Relaxed crystal structures

Er5HgTl3 (P63/mcm), relaxed in r2SCAN:
{"group": "P6_3/mcm", "cell": {"a": 9.062, "c": 6.741}, "sites": [["Er", "4d", "1/3", "2/3", 0], ["Er", "6g", 0.2778, 0, 0.25], ["Hg", "2b", 0, 0, 0], ["Tl", "6g", 0.6179, 0, 0.25]]}

Er3TlS (Pnma), relaxed in r2SCAN:
{"group": "Pnma", "cell": {"a": 8.899, "b": 3.877, "c": 14.466}, "sites": [["Er", "4c", 0.0293, 0.25, 0.1114], ["Er", "4c", 0.1661, 0.25, 0.5118], ["Er", "4c", 0.2889, 0.25, 0.7814], ["Tl", "4c", 0.4377, 0.25, 0.1715], ["S", "4c", 0.1597, 0.25, 0.9451]]}

Er3TlS (Pnma), relaxed in r2SCAN:
{"group": "Pnma", "cell": {"a": 7.774, "b": 10.014, "c": 6.527}, "sites": [["Er", "4c", 0.4678, 0.25, 0.1387], ["Er", "8d", 0.3171, 0.0592, 0.6554], ["Tl", "4c", 0.1153, 0.25, 0.9336], ["S", "4b", 0, 0, 0.5]]}

Er11Ir4Tl9 (Cmmm), relaxed in r2SCAN:
{"group": "Cmmm", "cell": {"a": 14.514, "b": 21.716, "c": 3.647}, "sites": [["Er", "2a", 0, 0, 0], ["Er", "4g", 0.3114, 0, 0], ["Er", "4i", 0, 0.1639, 0], ["Er", "4i", 0, 0.3749, 0], ["Er", "8p", 0.2503, 0.3328, 0], ["Ir", "8q", 0.1519, 0.3994, 0.5], ["Tl", "2c", 0.5, 0, 0.5], ["Tl", "8q", 0.1083, 0.2606, 0.5], ["Tl", "8q", 0.1415, 0.0734, 0.5]]}

Er3TlC (Pm-3m), relaxed in r2SCAN:
{"group": "Pm-3m", "cell": {"a": 4.831}, "sites": [["Er", "3c", 0, 0.5, 0.5], ["Tl", "1a", 0, 0, 0], ["C", "1b", 0.5, 0.5, 0.5]]}

Er3TlN (Pm-3m), relaxed in r2SCAN:
{"group": "Pm-3m", "cell": {"a": 4.726}, "sites": [["Er", "3c", 0, 0.5, 0.5], ["Tl", "1a", 0, 0, 0], ["N", "1b", 0.5, 0.5, 0.5]]}

Er3TlC (Pm-3m), relaxed in PBEsol:
{"group": "Pm-3m", "cell": {"a": 4.794}, "sites": [["Er", "3c", 0, 0.5, 0.5], ["Tl", "1a", 0, 0, 0], ["C", "1b", 0.5, 0.5, 0.5]]}

Er5Pt2Tl4 (Pbam), relaxed in r2SCAN:
{"group": "Pbam", "cell": {"a": 8.079, "b": 18.121, "c": 3.606}, "sites": [["Er", "2a", 0, 0, 0], ["Er", "4g", 0.1111, 0.4129, 0], ["Er", "4g", 0.2425, 0.2201, 0], ["Pt", "4h", 0.0255, 0.3026, 0.5], ["Tl", "4h", 0.0815, 0.8537, 0.5], ["Tl", "4h", 0.21, 0.5641, 0.5]]}

Er3Tl (Pnma), relaxed in r2SCAN:
{"group": "Pnma", "cell": {"a": 7.804, "b": 9.596, "c": 6.415}, "sites": [["Er", "4c", 0.4735, 0.25, 0.1156], ["Er", "8d", 0.3184, 0.0506, 0.6591], ["Tl", "4c", 0.1124, 0.25, 0.9353]]}
